Relaxed structures: amorphous Cu75Ni17B8

A learned potential made each cell by melting and quenching, and DFT then relaxed it at 0 K.

A cell of the glass, with its volume free (B8Cu74Ni17), relaxed in r2SCAN:
99
Lattice="10.3077 0 0 0 10.3077 0 0 0 10.3077" pbc="T T T"
B 2.313 3.181 0.346
Cu 5.399 6.458 0.353
B 10.217 9.028 0.368
Cu 1.813 10.017 0.747
Cu 7.946 10.222 0.729
B 5.248 2.262 0.812
Cu 9.534 6.101 0.796
Cu 7.532 7.676 0.793
Cu 3.67 8.49 0.766
B 9.39 1.621 0.96
Cu 3.925 4.379 1.011
Cu 1.222 7.519 1.001
Cu 1.426 4.889 1.114
Ni 3.389 1.767 1.361
Cu 9.237 3.723 1.36
Cu 7.334 5.262 1.391
Ni 0.946 2.23 1.478
Cu 7.269 2.234 1.505
Ni 5.514 0.359 1.57
Ni 10.087 0.019 1.89
B 3.601 10.215 2.005
Cu 3.363 6.589 2.184
Cu 5.516 8.126 2.201
Cu 9.384 8 2.253
Cu 5.211 3.01 2.743
Cu 5.39 5.446 2.723
Cu 7.565 9.399 2.948
Ni 1.963 0.445 3.053
Cu 1.222 6.23 3.149
Cu 9.154 1.965 3.16
Cu 9.236 5.566 3.154
Cu 0.637 3.855 3.256
Cu 1.064 8.552 3.329
Cu 2.732 2.729 3.377
Cu 7.467 3.887 3.417
Cu 7.244 6.901 3.386
Cu 3.398 8.828 3.52
Ni 4.346 0.827 3.622
Cu 6.831 1.3 3.741
Cu 3.256 5.015 4.034
Cu 9.627 10.005 4.176
Cu 5.664 9.231 4.384
Cu 4.639 7.033 4.464
Ni 0.734 1.642 4.621
Cu 9.261 7.668 4.782
Cu 4.454 2.98 5.084
Cu 5.74 5.034 5.117
Cu 9.581 3.533 5.183
Cu 8.132 5.43 5.333
Cu 0.373 5.679 5.298
Cu 2.339 7.228 5.277
Cu 1.825 3.576 5.417
Cu 2.941 1.142 5.529
Cu 1.38 9.594 5.45
Cu 7.076 3.012 5.607
Cu 7.638 9.761 5.561
Cu 5.601 0.917 5.74
Cu 6.754 7.387 5.686
Cu 9 1.32 5.854
Cu 3.844 9.124 6.068
Cu 3.627 4.86 6.481
Ni 0.43 7.502 6.915
Cu 4.894 6.871 7.02
Cu 8.456 8.12 7.096
B 2.037 8.514 7.138
Cu 0.603 1.982 7.198
Cu 2.898 2.689 7.39
Cu 5.299 3.092 7.391
Cu 0.845 4.505 7.356
Cu 6.781 4.996 7.39
Cu 6.024 9.135 7.36
Ni 10.156 9.863 7.389
Ni 7.182 1.438 7.493
Cu 8.826 3.359 7.462
Cu 9.11 5.858 7.488
Cu 2.262 0.132 7.699
Cu 2.517 6.531 7.698
Cu 4.554 0.776 7.778
B 9.106 1.126 8.03
Cu 3.822 8.494 8.534
B 7.001 3.159 8.559
Cu 6.929 7.076 8.71
Cu 7.942 9.792 8.695
Cu 4.669 5.144 8.751
Ni 2.437 4.358 9.126
Ni 1.35 8.584 9.06
Cu 0.617 6.076 9.182
Cu 1.861 1.655 9.431
Ni 9.337 7.896 9.378
Ni 4.089 2.661 9.533
Cu 8.244 4.806 9.459
Cu 6.176 1.196 9.626
Ni 8.421 2.209 9.601
Cu 0.206 3.48 9.57
Ni 10.093 0.454 9.705
Cu 3.884 0.219 9.923
Cu 5.89 9.009 9.948
Cu 3.001 6.491 10.028
Ni 6.153 3.787 10.192

A cell of the glass, with its volume free (B8Cu76Ni17), relaxed in r2SCAN:
101
Lattice="10.3864 0 0 0 10.3864 0 0 0 10.3864" pbc="T T T"
Cu 4.268 1.331 0
Cu 7.087 4.838 0.149
Cu 1.072 6.903 0.26
Cu 9.544 5.346 0.39
Cu 8.567 1.057 0.493
Cu 2.756 9.751 0.649
Ni 0.291 9.715 0.699
Cu 6.316 0.25 0.973
Cu 1.336 4.299 0.99
Cu 5.672 6.709 0.969
Cu 2.027 1.568 1.113
Cu 3.251 5.849 1.246
Ni 9.312 7.794 1.179
Cu 8.578 3.331 1.263
Cu 3.537 3.33 1.44
Cu 4.651 8.879 1.827
Cu 5.809 2.457 1.91
Cu 7.123 8.438 1.915
Cu 10.265 1.555 2.004
Cu 7.937 5.993 2.112
Ni 2.222 7.941 2.07
Cu 3.9 0.804 2.41
Cu 5.238 4.863 2.362
B 0.264 8.388 2.432
Cu 0.346 6.169 2.515
Cu 9.034 9.816 2.715
Cu 7.909 1.571 2.835
Cu 10.269 3.8 2.947
Cu 1.321 10.209 3.05
Cu 4.262 6.981 3.218
Cu 7.226 3.978 3.26
Cu 2.61 4.871 3.292
Cu 1.865 2.444 3.364
Cu 5.997 10.29 3.353
Cu 4.194 3.011 3.719
Ni 8.974 7.611 3.775
Ni 6.624 6.729 4.022
B 7.319 8.729 3.991
Ni 3.266 9.131 3.956
Ni 1.07 7.918 4.177
Cu 9.966 1.213 4.259
Cu 9.027 5.187 4.383
Cu 6.239 2.051 4.494
Cu 3.969 0.91 4.814
Cu 4.677 5.077 4.775
Cu 1.01 5.598 4.827
Cu 7.788 0.23 5.034
Cu 5.379 8.681 5.006
Cu 8.436 2.845 5.052
Cu 0.369 3.317 5.343
B 1.739 9.374 5.271
Cu 1.657 1.178 5.389
Cu 3.168 6.91 5.367
B 7.901 6.442 5.494
Cu 9.947 9.415 5.458
Cu 2.686 3.665 5.681
Cu 6.9 4.587 5.727
Ni 7.652 8.323 5.916
Ni 9.755 6.893 6.042
Cu 4.948 3.003 6.146
Cu 5.581 6.61 6.359
Cu 3.466 9.408 6.395
Cu 5.583 0.497 6.459
Cu 9.522 1.35 6.649
Ni 1.361 7.935 6.626
Cu 9.343 4.559 6.929
Cu 7.176 2.212 7.116
Cu 1.582 5.508 7.1
Cu 1.176 10.231 7.212
Cu 3.28 1.441 7.261
Ni 7.798 10.185 7.446
Cu 4.121 4.89 7.452
Ni 7.773 6.451 7.474
Cu 5.688 8.713 7.521
Cu 1.023 2.483 7.607
Cu 3.466 7.343 7.76
Ni 9.569 8.645 7.788
Cu 6.651 4.395 8.168
B 7.616 8.291 8.166
Cu 4.94 2.657 8.456
Ni 10.118 6.555 8.58
Cu 8.774 3.062 8.84
Cu 3.815 9.726 8.764
Ni 6.006 0.475 8.878
Cu 9.899 0.459 8.876
B 7.879 1.074 8.907
B 8.564 5.252 8.866
Cu 5.565 6.518 8.858
Cu 0.502 4.386 8.981
Cu 1.488 8.61 9.01
Cu 1.929 0.777 9.261
Cu 2.604 5.601 9.298
Cu 2.68 3.138 9.395
B 9.884 8.308 9.746
Ni 7.895 6.999 9.809
Ni 8.143 9.409 9.789
Cu 5.841 8.695 9.993
Cu 6.704 2.479 10.06
Cu 4.732 4.504 10.079
Cu 0.255 2.364 10.179
Cu 3.605 7.68 10.193

A cell of the glass, with its volume free (B8Cu74Ni17), relaxed in r2SCAN:
99
Lattice="10.331 0 0 0 10.331 0 0 0 10.331" pbc="T T T"
Cu 2.755 0.842 0.095
Cu 7.738 1.596 0.063
Cu 8.784 5.395 0.183
Cu 6.331 5.666 0.155
Cu 2.608 8.101 0.208
Cu 4.388 4.004 0.407
Cu 4.545 9.471 0.678
Cu 0.701 0.04 1.133
B 6.001 2.531 1.098
Cu 6.59 8.231 1.147
Cu 9.769 3.132 1.196
Cu 8.974 8.873 1.156
Ni 1.916 2.902 1.254
Ni 0.773 5.458 1.352
Ni 7.476 3.686 1.48
Cu 4.574 6.666 1.511
B 9.56 6.78 1.587
Cu 6.283 0.371 1.672
B 2.378 6.594 1.704
Ni 4.222 2.071 1.755
Ni 0.884 7.843 1.992
Cu 8.682 0.95 2.104
B 2.378 1.171 2.208
Ni 2.956 4.849 2.309
Cu 7.17 6.272 2.305
Cu 2.756 9.418 2.288
Cu 5.394 4.315 2.542
Ni 9.127 5.119 2.654
Cu 0.446 1.653 2.993
Cu 7.681 9.338 3.146
Ni 0.731 3.891 3.234
Cu 5.278 8.686 3.185
Cu 6.447 2.136 3.257
Cu 10.199 9.634 3.251
Ni 9.178 7.37 3.445
Cu 4.374 0.573 3.505
Cu 3.3 7.239 3.48
Cu 2.826 2.691 3.616
Cu 8.706 2.952 3.597
Cu 1.144 6.131 3.77
Cu 5.531 6.361 4.021
Ni 2.039 0.384 4.18
B 7.918 6.113 4.34
B 3.356 9.207 4.355
Cu 3.957 4.609 4.515
Cu 1.422 8.382 4.514
Cu 6.774 4.251 4.648
Cu 8.87 0.593 4.678
Cu 9.611 5.002 4.949
Cu 6.299 0.073 4.955
Cu 7.108 8.068 5.049
Ni 4.9 2.386 5.14
Cu 10.285 2.507 5.335
Cu 9.507 8.684 5.421
Cu 1.615 4.363 5.451
Cu 4.642 8.165 5.626
Cu 7.484 2.129 5.687
B 6.858 6.038 5.717
Cu 2.894 6.423 5.737
Cu 3.845 0.191 5.902
Cu 2.356 2.091 5.891
Cu 0.583 0.176 6.128
Cu 0.618 6.718 6.229
Ni 5.142 5.716 6.384
Cu 8.581 6.688 6.494
B 5.765 1.4 6.557
Cu 2.307 8.836 6.705
Cu 3.666 3.831 6.837
Cu 8.644 3.903 6.795
Cu 7.953 9.73 6.968
Cu 6.049 3.542 7.086
Cu 6.393 7.535 7.391
Cu 5.563 9.777 7.412
Cu 9.315 1.461 7.457
Cu 0.706 3.218 7.547
Ni 4.306 1.678 7.746
Cu 2.102 5.201 7.822
Ni 3.842 7.21 7.8
Cu 9.817 8.334 7.831
Cu 1.988 1.037 7.967
Ni 6.965 1.438 8.082
Cu 7.267 5.38 8.199
Cu 9.877 5.704 8.266
Cu 1.599 7.345 8.466
Ni 4.736 5.162 8.654
Cu 3.586 9.562 8.721
Cu 2.842 3.113 9.14
Cu 8.834 3.356 9.112
Cu 1.088 9.57 9.221
Cu 9.067 10.142 9.325
Cu 7.934 7.569 9.384
Cu 6.404 3.445 9.501
Cu 6.696 9.736 9.548
Cu 5.232 7.612 9.573
Cu 0.371 1.74 9.67
Cu 0.76 4.228 9.736
Cu 5.124 1.35 9.916
Cu 2.781 5.694 10.128
Ni 10.274 7.371 10.13

A cell of the glass, with its volume free (B8Cu76Ni17), relaxed in r2SCAN:
101
Lattice="10.405 0 0 0 10.405 0 0 0 10.405" pbc="T T T"
Cu 2.641 8.571 0.001
Cu 5.294 4.094 0.166
Ni 9.67 5.358 0.242
Cu 3.206 5.87 0.359
B 3.956 0.456 0.483
B 7.27 0.88 0.573
Cu 1.422 4.142 0.679
Ni 7.113 5.55 0.684
Cu 0.826 1.591 0.817
Cu 7.476 2.955 0.813
Ni 9.419 8.042 0.847
B 0.759 8.953 0.786
Cu 6.845 7.994 0.991
Ni 3.086 2.128 1.095
Cu 1.044 6.722 1.155
Cu 5.428 1.641 1.494
Cu 9.493 10.32 1.491
B 8.571 6.458 1.639
Cu 4.633 9.227 1.692
Cu 2.3 10.215 1.75
Cu 5.039 6.401 1.96
Ni 7.036 10.149 2.076
Cu 3.687 4.137 2.17
B 0.15 4.734 2.181
Ni 8.574 4.522 2.276
Cu 2.941 7.583 2.312
Cu 9.417 2.25 2.363
Cu 6.123 3.988 2.453
Cu 1.426 3.009 2.8
Cu 0.546 8.722 2.852
Cu 8.367 8.214 2.998
Ni 1.822 5.41 3.055
Cu 7.172 1.952 3.219
Cu 7.118 6.171 3.186
Ni 9.945 6.397 3.169
Cu 0.696 0.748 3.344
Cu 3.119 1.553 3.594
Cu 5.955 8.418 3.569
Cu 5.225 0.377 3.66
Cu 8.812 10.369 3.779
Cu 3.285 9.407 3.915
Ni 10.044 3.993 4.006
Cu 4.881 5.016 4.077
Cu 4.134 7.174 4.485
Cu 1.757 7.415 4.493
Cu 7.43 4.055 4.61
Cu 2.863 3.856 4.757
Cu 8.995 2.051 4.922
Cu 5.213 2.584 4.901
Cu 9.962 8.151 5.084
Cu 1.065 2.228 5.222
Cu 6.918 0.65 5.264
Cu 0.761 5.438 5.34
Cu 8.788 6.018 5.297
Cu 6.337 6.617 5.337
Cu 7.702 8.759 5.33
Cu 1.353 9.892 5.317
Cu 3.481 0.604 5.838
Cu 5.394 9.251 6.002
Cu 9.602 0.007 6.068
Cu 2.944 5.853 6.347
Cu 3.105 8.443 6.268
Cu 5.075 4.721 6.355
Cu 9.505 3.799 6.467
Cu 7.297 2.504 6.687
Cu 3.626 2.853 6.926
Cu 0.929 7.206 6.937
Cu 1.459 3.909 7.021
Cu 7.393 4.924 6.972
Cu 4.954 7.127 7.233
Cu 7.661 7.275 7.169
Ni 5.338 1.051 7.342
Ni 1.422 1.256 7.347
Cu 7.498 10.222 7.437
Cu 9.345 1.628 7.753
Cu 9.453 8.71 7.787
B 3.365 1.095 7.941
Cu 9.608 5.77 7.932
Cu 1.572 9.34 7.854
Cu 5.777 3.47 8.239
Cu 4.144 9.486 8.345
Cu 2.903 7.222 8.479
Cu 3.782 4.817 8.561
Ni 6.375 8.511 8.641
Cu 6.128 5.869 8.873
Cu 10.291 3.51 9.028
Cu 1.407 5.393 8.993
B 0.612 1.505 9.147
Cu 7.008 1.602 9.052
Ni 2.191 2.827 9.059
Cu 7.989 4.107 9.17
Cu 0.485 7.582 9.367
Ni 4.419 1.895 9.482
Cu 8.216 7.049 9.492
Ni 2.437 0.465 9.584
Ni 0.143 10.015 9.657
Cu 8.108 9.676 9.865
Cu 4.815 7.56 10.114
Cu 9.121 1.626 10.161
Ni 5.723 10.214 10.218
B 3.347 3.687 10.346

A cell of the glass, with its volume free (B8Cu74Ni17), relaxed in r2SCAN:
99
Lattice="10.3163 0 0 0 10.3163 0 0 0 10.3163" pbc="T T T"
Cu 6.798 6.292 0.146
Cu 3.321 10.277 0.132
Ni 4.923 4.574 0.272
Cu 2.377 7.947 0.269
Cu 3.314 2.441 0.441
Cu 0.731 5.952 0.543
Cu 1.147 1.297 0.616
Cu 7.427 3.932 0.668
Cu 4.521 6.951 0.733
Cu 5.644 9.248 0.71
Cu 7.231 1.415 0.831
Ni 9.464 2.607 0.881
Cu 7.932 8.439 1.048
Cu 9.371 0.139 1.249
B 5.706 3.063 1.341
Cu 2.823 5.182 1.405
Cu 4.935 1.054 1.616
Cu 8.607 5.902 1.751
Cu 10.2 7.834 1.79
Cu 1.468 9.623 1.869
Cu 1.652 3.175 2.181
Cu 3.776 8.94 2.29
Ni 4.176 3.448 2.429
Cu 6.28 4.905 2.498
Cu 6.033 7.773 2.526
B 8.385 1.593 2.589
Cu 7.134 10.097 2.603
Cu 2.059 7.162 2.671
Ni 2.837 1.072 2.778
Cu 8.535 3.672 2.892
Cu 0.345 5.232 2.925
Ni 0.008 1.745 3.02
Ni 6.403 2.282 3.101
Cu 4.305 6.147 3.188
Cu 8.314 7.748 3.423
Cu 9.908 9.64 3.43
B 4.33 2.074 3.761
Cu 4.944 0.104 3.905
Cu 2.558 4.732 3.851
B 0.909 3.286 4.101
Cu 2.119 9.274 4.245
Cu 6.462 6.386 4.386
Cu 0.151 7.3 4.44
Ni 8.199 0.907 4.482
Ni 4.972 3.971 4.58
Cu 8.724 5.409 4.603
Cu 4.491 8.121 4.627
Ni 2.65 2.523 4.766
Cu 6.757 9.047 4.781
Cu 9.461 2.987 5.015
Ni 2.495 6.851 5.039
Cu 0.611 0.84 5.097
Cu 7.063 2.931 5.374
Ni 0.69 4.853 5.394
B 6.52 0.643 5.595
Ni 4.802 1.755 5.648
Cu 9.392 9.405 5.694
Cu 4.629 5.935 5.846
Cu 8.092 7.426 5.9
B 3.115 8.802 6.106
Ni 2.613 0.446 6.3
Cu 6.89 5.132 6.342
Cu 2.847 4.489 6.394
Ni 1.188 8.362 6.442
Ni 4.891 9.739 6.461
Cu 1.045 2.655 6.673
B 1.602 6.269 6.675
Cu 8.866 1.457 6.836
B 3.195 2.357 6.77
Cu 9.874 6.318 6.859
Cu 5.948 7.652 6.928
Ni 7.363 9.764 7.024
Cu 5.078 3.701 7.05
Cu 8.943 3.974 7.198
Ni 3.252 7.223 7.333
Cu 6.514 1.762 7.391
Cu 0.414 0.152 7.562
Cu 9.323 8.465 7.913
Cu 0.978 4.73 8.04
Cu 4.249 1.053 8.111
Cu 7.864 6.336 8.139
Cu 2.489 9.356 8.318
Cu 5.097 5.98 8.467
Cu 1.047 7.194 8.635
Cu 2.078 1.51 8.692
Cu 3.361 3.59 8.655
Cu 6.776 4.335 8.687
Cu 10.221 2.339 8.822
Cu 4.618 8.475 8.976
Cu 7.977 2.408 9.109
Cu 7.086 8.353 9.081
Cu 8.672 0.119 9.176
Cu 6.213 0.212 9.156
Cu 2.894 5.818 9.413
Cu 5.511 2.463 9.634
Cu 9.296 4.661 9.606
Cu 9.237 7.155 9.905
Cu 0.48 9.344 9.87
Cu 1.317 3.725 10.187

A cell of the glass, with its volume free (B8Cu76Ni17), relaxed in r2SCAN:
101
Lattice="10.3959 0 0 0 10.3959 0 0 0 10.3959" pbc="T T T"
Ni 9.933 2.861 0.05
Cu 9.105 5.25 0.116
Ni 4.786 7.306 0.286
Ni 7.285 7.52 0.345
B 8.222 1.986 0.43
Cu 4.078 2.802 0.422
Ni 9.445 0.443 0.65
Ni 2.482 4.639 0.554
B 1.666 2.842 0.681
Cu 9.64 8.307 0.685
Cu 6.7 5.229 0.873
Cu 2.975 0.678 0.986
Ni 0.651 6.228 0.992
B 5.945 8.773 1.19
Cu 2.657 7.417 1.455
Cu 1.112 9.544 1.668
Cu 8.233 3.574 1.778
Cu 4.485 5.265 1.769
Cu 5.141 0.791 1.945
Ni 0.452 4.027 1.941
Ni 0.851 1.533 1.954
Cu 7.58 1.2 2.211
Cu 5.785 3.151 2.174
Cu 8.636 6.495 2.194
Ni 4.296 8.957 2.206
Cu 7.875 9.082 2.201
B 0.682 7.613 2.307
Cu 6.119 7.164 2.405
B 9.608 0.005 2.5
Ni 2.819 2.925 2.504
Cu 2.335 5.351 2.836
Cu 2.975 0.541 3.409
Cu 9.666 2.278 3.485
Cu 6.6 5.125 3.535
Ni 9.846 8.55 3.508
Ni 0.305 6.194 3.553
Cu 2.18 8.448 3.608
Cu 4.049 6.817 3.714
Cu 6.317 9.986 3.744
B 1.577 2.059 3.808
Cu 9.008 4.569 3.792
Cu 0.658 0.123 3.978
Cu 4.302 4.202 3.962
Cu 4.962 1.741 4.128
Cu 7.295 2.749 4.242
Cu 8.589 0.335 4.278
Ni 0.975 3.844 4.3
Cu 8.48 6.8 4.64
Cu 4.286 9.318 4.609
Cu 6.126 7.618 4.663
Ni 2.925 2.661 5.325
Cu 2.514 5.406 5.263
Cu 0.959 7.522 5.437
Cu 7.966 8.945 5.573
Cu 2.266 9.804 5.691
Cu 6.599 0.904 5.788
Cu 0.752 1.608 5.768
Cu 9.318 3.134 5.815
Cu 7.522 4.826 5.82
Cu 10.212 5.405 5.819
Cu 5.075 5.703 5.754
Cu 5.393 3.245 5.983
Cu 3.377 7.586 6.066
Cu 10.291 9.565 6.192
Cu 4.207 0.878 6.439
Cu 5.694 9.137 6.519
Cu 8.834 0.888 6.659
Cu 6.929 7.054 6.815
Cu 1.302 3.742 6.874
Cu 9.43 7.39 6.98
Cu 7.379 2.743 7.296
B 3.062 2.344 7.361
Cu 3.597 4.472 7.368
Cu 1.61 6.1 7.394
Cu 1.736 0.558 7.701
Cu 1.515 8.444 7.694
Cu 9.147 4.544 7.892
Cu 6.276 4.908 7.906
Cu 8.037 9.266 7.931
Cu 4.473 6.714 8.022
Cu 3.799 9.238 7.958
Cu 10.299 2.276 8.108
Cu 6 0.448 8.242
Cu 5.089 2.834 8.443
Cu 8.048 6.5 8.797
Cu 6.045 8.335 8.819
Cu 10.187 9.696 8.913
Ni 3.657 1.055 8.97
Cu 8.325 1.194 8.96
Ni 2.352 3.047 9.057
Cu 0.05 7.087 9.167
Cu 0.751 4.745 9.261
Cu 7.538 3.584 9.616
B 6.051 6.293 9.552
Cu 2.544 6.653 9.552
Ni 4.621 4.915 9.706
Cu 1.133 1.066 9.946
Cu 2.249 9.173 9.912
Cu 4.731 9.798 10.273
Cu 7.296 9.904 10.345
Cu 6.175 1.709 10.37
